Relaxed crystal structures

Ca2Ag3Ga (Cm), relaxed in r2SCAN:
{"group": "Cm", "cell": {"a": 10.603, "b": 4.71, "c": 7.338, "beta": 132.61}, "sites": [["Ca", "2a", 0, 0, 0], ["Ca", "2a", 0.0983, 0, 0.6], ["Ag", "2a", 0.3743, 0, 0.5635], ["Ag", "2a", 0.398, 0, 0.1906], ["Ag", "2a", 0.7094, 0, 0.0256], ["Ga", "2a", 0.7227, 0, 0.4129]]}

Sc3In2Ga (P4/mmm), relaxed in r2SCAN:
{"group": "P4/mmm", "cell": {"a": 3.157, "c": 12.664}, "sites": [["Sc", "1a", 0, 0, 0], ["Sc", "2g", 0, 0, 0.3504], ["In", "2h", 0.5, 0.5, 0.1738], ["Ga", "1d", 0.5, 0.5, 0.5]]}

Mg2Au3Ga (P-3m1), relaxed in r2SCAN:
{"group": "P-3m1", "cell": {"a": 4.586, "c": 11.311}, "sites": [["Mg", "1a", 0, 0, 0], ["Mg", "1b", 0, 0, 0.5], ["Mg", "2d", "1/3", "2/3", 0.1647], ["Au", "2c", 0, 0, 0.2488], ["Au", "2d", "1/3", "2/3", 0.4122], ["Au", "2d", "1/3", "2/3", 0.9134], ["Ga", "2d", "1/3", "2/3", 0.6645]]}

Li3Rh2Ga (Fddd), relaxed in r2SCAN:
{"group": "Fddd", "origin": 2, "cell": {"a": 5.484, "b": 7.134, "c": 16.084}, "sites": [["Li", "8a", 0.125, 0.125, 0.125], ["Li", "16g", 0.125, 0.125, 0.2924], ["Rh", "16g", 0.125, 0.125, 0.4582], ["Ga", "8b", 0.125, 0.125, 0.625]]}

Li3Rh2Ga (P-3m1), relaxed in r2SCAN:
{"group": "P-3m1", "cell": {"a": 4.208, "c": 5.201}, "sites": [["Ga", "1a", 0, 0, 0], ["Li", "1b", 0, 0, 0.5], ["Rh", "2d", "1/3", "2/3", 0.1462], ["Li", "2d", "1/3", "2/3", 0.6602]]}
